Relaxed surfaces of GdBrCl (P63mc)

Miller indices refer to the conventional cell with roughly a = 3.8 Å, c = 13.2 Å. A slab's termination, or an adsorbate's site, needn't be the most stable one. Unless it was free, the lattice is the bulk crystal's, which may come from another functional.

A (0001) slab (2 Br, 2 Cl and 2 Gd atoms), relaxed in r2SCAN+rVV10 with the first 2 atoms held:
6
Lattice="3.7945 0 0 -1.8973 3.2862 0 0 0 25.7218" pbc="T T F"
Br 0 2.191 11.321
Cl 1.897 1.095 14.401
Cl 0 2.191 7.69
Gd 1.897 1.095 9.409
Gd 0 2.191 16.119
Br 1.897 1.095 18.033

A (10-10) slab (8 Br, 8 Cl and 8 Gd atoms), relaxed in r2SCAN+rVV10:
24
Lattice="3.7945 0 0 0 13.4211 0 0 0 26.3339" pbc="T T F"
Br 1.897 11.941 7.556
Gd 1.897 3.153 7.834
Cl 1.897 8.389 7.828
Br 0 5.182 8.641
Gd 0 10.12 8.714
Cl 0 1.525 8.974
Br 0 12.04 10.945
Gd 0 3.406 11.025
Cl 0 8.449 10.974
Br 1.897 5.339 12.038
Gd 1.897 10.158 12.027
Cl 1.897 1.713 12.12
Cl 1.897 8.423 14.216
Gd 1.897 3.45 14.307
Br 1.897 12.049 14.295
Gd 0 10.117 15.309
Cl 0 1.742 15.361
Br 0 5.332 15.389
Cl 0 8.237 17.361
Gd 0 3.414 17.62
Br 0 11.895 17.692
Cl 1.897 1.682 18.506
Gd 1.897 9.867 18.5
Br 1.897 5.234 18.778

A (10-15) slab (12 Br, 12 Cl and 12 Gd atoms), relaxed in r2SCAN+rVV10 with the first 16 atoms held:
36
Lattice="3.7945 0 0 1.8973 21.2155 0 0 0 28.9331" pbc="T T F"
Gd 1.897 7.223 12.14
Cl 1.897 4.438 12.194
Gd 3.795 17.406 12.486
Br 3.795 20.313 12.581
Br 3.795 9.281 12.928
Cl 3.795 12.925 13.927
Gd 3.795 4.678 14.219
Cl 3.795 1.893 14.273
Gd 1.897 14.861 14.565
Br 1.897 17.767 14.66
Br 1.897 6.736 15.007
Cl 1.897 10.38 16.005
Gd 1.897 2.133 16.298
Cl 3.795 20.564 16.352
Gd 3.795 12.316 16.644
Br 3.795 15.222 16.739
Cl 1.897 20.437 7.651
Cl 1.897 9.361 8.155
Gd 1.897 1.136 8.322
Cl 3.795 18.025 9.765
Gd 3.795 9.806 10.021
Cl 3.795 6.975 10.152
Br 3.795 1.696 10.43
Gd 1.897 19.941 10.418
Br 1.897 11.821 10.696
Cl 1.897 15.496 11.839
Br 3.795 4.165 17.103
Cl 3.795 7.908 17.958
Cl 1.897 18.005 18.179
Gd 1.897 20.778 18.361
Gd 1.897 9.673 18.727
Br 1.897 12.633 18.814
Br 1.897 1.581 19.205
Gd 3.795 18.116 20.172
Br 3.795 9.952 20.827
Br 1.897 20.028 21.255

A (11-28) slab (18 Br, 18 Cl and 18 Gd atoms), relaxed in r2SCAN+rVV10 with the first 18 atoms held:
54
Lattice="6.5723 0 0 0 20.2609 0 0 0 28.1546" pbc="T T F"
Gd 1.095 2.411 12.748
Cl 4.382 9.981 12.717
Gd 5.477 12.541 12.748
Cl 2.191 20.111 12.717
Br 2.191 5.099 12.924
Br 4.382 15.229 12.924
Gd 4.382 0.99 14.005
Cl 1.095 8.56 13.974
Gd 2.191 11.12 14.005
Cl 5.477 18.69 13.974
Br 5.477 3.677 14.181
Br 1.095 13.808 14.181
Cl 4.382 7.138 15.231
Cl 2.191 17.269 15.231
Gd 5.477 9.699 15.262
Gd 1.095 19.829 15.262
Br 2.191 2.256 15.437
Br 4.382 12.386 15.437
Cl 2.117 5.3 7.627
Cl 4.456 15.433 7.627
Cl 5.526 4.142 8.863
Cl 1.047 14.274 8.863
Gd 4.046 6.418 8.996
Gd 2.526 16.55 8.997
Br 2.055 7.976 10.11
Br 4.517 18.107 10.112
Cl 2.221 2.616 10.237
Gd 1.196 5.17 10.232
Cl 4.352 12.747 10.237
Gd 5.377 15.301 10.232
Cl 5.479 1.274 11.451
Gd 4.392 3.855 11.466
Br 5.497 6.608 11.46
Cl 1.093 11.405 11.451
Gd 2.18 13.986 11.465
Br 1.075 16.738 11.461
Gd 2.183 8.229 16.55
Gd 4.389 18.36 16.55
Cl 1.049 5.635 16.552
Cl 5.524 15.766 16.553
Br 5.478 0.809 16.72
Br 1.094 10.939 16.72
Cl 4.524 4.26 17.65
Cl 2.048 14.39 17.649
Gd 5.383 6.874 17.755
Gd 1.189 17.004 17.755
Br 4.363 9.558 17.96
Br 2.209 19.688 17.96
Gd 2.529 5.467 18.818
Gd 4.043 15.597 18.818
Br 1.088 7.908 19.306
Br 5.484 18.038 19.306
Br 4.48 6.451 20.521
Br 2.092 16.581 20.521
